Relaxed surfaces of Ge8Se7S (P-1)

Miller indices refer to the conventional cell with roughly a = 8.9 Å, b = 8.9 Å, c = 11.9 Å, alpha = 74.1°, beta = 73.8°, gamma = 62.0°. A slab's termination, or an adsorbate's site, needn't be the most stable one. Unless it was free, the lattice is the bulk crystal's, which may come from another functional.

A (001) slab (32 Ge, 4 S and 28 Se atoms), relaxed in r2SCAN+rVV10 with the first 32 atoms held:
64
Lattice="8.8125 0 0 4.0509 7.8261 0 0 0 33.0865" pbc="T T F"
Ge 2.175 1.984 12.428
Ge 5.273 3.865 12.422
Ge 8.579 5.801 12.408
Ge 11.803 7.769 12.408
Se 5.252 0.41 12.675
Se 8.47 2.384 12.678
Se 6.083 6.285 12.665
S 2.895 4.289 12.752
Se 2.452 1.402 14.914
Se 5.66 3.358 14.906
Se 8.909 5.29 14.89
Se 12.107 7.237 14.888
Ge 2.593 4.791 15.11
Ge 4.943 0.925 15.169
Ge 8.156 2.874 15.163
Ge 5.785 6.79 15.152
Ge 1.534 2.919 17.924
Ge 4.747 4.869 17.918
Ge 7.956 6.829 17.935
Ge 7.097 1.003 17.976
Se 0.781 0.503 18.197
Se 4.03 2.435 18.18
Se 7.238 4.391 18.173
Se 10.447 6.382 18.198
S 6.795 1.504 20.335
Se 10.032 3.409 20.408
Se 4.438 5.383 20.412
Se 7.658 7.334 20.422
Ge 4.417 1.928 20.665
Ge 7.515 3.81 20.658
Ge 10.751 5.85 20.679
Ge 5.162 7.818 20.679
Ge 7.097 1.012 7.003
Ge 10.308 2.965 7.003
Ge 4.704 4.924 7.018
Ge 7.901 6.922 7.048
Se 0.788 0.517 7.193
Se 3.995 2.473 7.189
Se 7.205 4.462 7.22
Se 10.406 6.406 7.215
S 7.61 7.402 9.378
Se 6.797 1.482 9.458
Se 10.015 3.456 9.465
Se 4.422 5.408 9.475
Ge 1.172 0.016 9.666
Ge 4.27 1.897 9.663
Ge 7.506 3.936 9.69
Ge 10.73 5.906 9.688
Ge 2.184 1.857 23.397
Ge 5.42 3.896 23.424
Ge 8.518 5.777 23.42
Ge 11.824 7.714 23.399
Se 5.268 0.386 23.611
Se 8.488 2.337 23.622
Se 2.893 4.311 23.629
S 6.131 6.217 23.709
Se 2.485 1.332 25.867
Se 5.695 3.32 25.897
Se 8.902 5.276 25.894
Se 12.148 7.213 25.871
Ge 5.84 6.697 26.039
Ge 4.986 0.869 26.069
Ge 8.194 2.828 26.084
Ge 2.593 4.782 26.084

A (001) slab (32 Ge, 4 S and 28 Se atoms), relaxed in r2SCAN+rVV10 with the first 32 atoms held:
64
Lattice="8.8125 0 0 4.0509 7.8261 0 0 0 33.1395" pbc="T T F"
Ge 7.117 0.988 12.466
Ge 10.329 2.938 12.46
Ge 4.726 4.898 12.477
Ge 7.918 6.898 12.519
Se 0.8 0.504 12.723
Se 4.008 2.46 12.715
Se 7.217 4.451 12.741
Se 10.414 6.398 12.739
S 7.616 7.399 14.877
Se 6.802 1.478 14.951
Se 10.021 3.452 14.954
Se 4.428 5.403 14.964
Ge 4.285 1.879 15.201
Ge 7.521 3.919 15.222
Ge 10.744 5.887 15.221
Ge 5.238 7.823 15.207
Ge 2.175 1.984 17.939
Ge 5.273 3.865 17.932
Ge 8.579 5.801 17.918
Ge 11.803 7.769 17.918
Se 5.252 0.41 18.185
Se 8.47 2.384 18.189
Se 6.083 6.285 18.175
S 2.895 4.289 18.262
Se 2.452 1.402 20.424
Se 5.66 3.358 20.417
Se 8.909 5.29 20.4
Se 12.107 7.237 20.399
Ge 2.593 4.791 20.621
Ge 4.943 0.925 20.679
Ge 8.156 2.874 20.673
Ge 5.785 6.79 20.662
Ge 7.791 0.031 7.023
Ge 2.054 1.899 7.023
Ge 5.373 3.831 6.994
Ge 8.6 5.797 6.994
Se 5.258 0.431 7.185
Se 2.862 4.333 7.187
Se 6.092 6.284 7.192
S 8.492 2.343 7.34
Se 2.449 1.402 9.468
Se 5.676 3.353 9.453
Se 8.887 5.309 9.452
Se 12.1 7.277 9.469
Ge 4.952 0.912 9.661
Ge 8.179 2.857 9.676
Ge 2.574 4.828 9.662
Ge 5.789 6.78 9.67
Ge 7.093 1.005 23.463
Ge 10.32 2.95 23.479
Ge 4.722 4.909 23.47
Ge 7.937 6.86 23.478
Se 0.784 0.509 23.687
Se 4.011 2.46 23.671
Se 7.223 4.411 23.67
Se 10.436 6.379 23.687
S 6.781 1.519 25.8
Se 4.419 5.404 25.947
Se 10.014 3.431 25.954
Se 7.649 7.355 25.953
Ge 1.087 0.031 26.145
Ge 4.406 1.963 26.117
Ge 7.482 3.831 26.117
Ge 10.723 5.892 26.146
